Relaxed crystal structures

SrPuO4 (C2/m), relaxed in r2SCAN:
{"group": "C2/m", "cell": {"a": 7.053, "b": 3.824, "c": 6.489, "beta": 111.03}, "sites": [["Sr", "2a", 0, 0, 0], ["Pu", "2d", 0, 0.5, 0.5], ["O", "4i", 0.1384, 0, 0.4263], ["O", "4i", 0.3852, 0, 0.1794]]}

SrMo2O7 (Fmm2), relaxed in r2SCAN:
{"group": "Fmm2", "cell": {"a": 16.63, "b": 5.531, "c": 5.539}, "sites": [["Sr", "4a", 0, 0, 0.52], ["Mo", "8d", 0.1282, 0, 0.0363], ["O", "4a", 0, 0, -0.0129], ["O", "8d", 0.228, 0, -0.0093], ["O", "16e", 0.1119, 0.2493, 0.2465]]}

K2Pu3O10 (I4/mmm), relaxed in r2SCAN:
{"group": "I4/mmm", "cell": {"a": 4.224, "c": 25.313}, "sites": [["K", "4e", 0, 0, 0.4125], ["Pu", "2a", 0, 0, 0], ["Pu", "4e", 0, 0, 0.1675], ["O", "4c", 0, 0.5, 0], ["O", "4e", 0, 0, 0.0908], ["O", "4e", 0, 0, 0.2369], ["O", "8g", 0, 0.5, 0.1619]]}

Sr3Nb4O12 (P4/mmm), relaxed in r2SCAN:
{"group": "P4/mmm", "cell": {"a": 3.992, "c": 16.071}, "sites": [["Sr", "1a", 0, 0, 0], ["Sr", "2g", 0, 0, 0.2621], ["Nb", "2h", 0.5, 0.5, 0.1265], ["Nb", "2h", 0.5, 0.5, 0.3818], ["O", "1c", 0.5, 0.5, 0], ["O", "2h", 0.5, 0.5, 0.2493], ["O", "1d", 0.5, 0.5, 0.5], ["O", "4i", 0, 0.5, 0.1233], ["O", "4i", 0, 0.5, 0.3665]]}
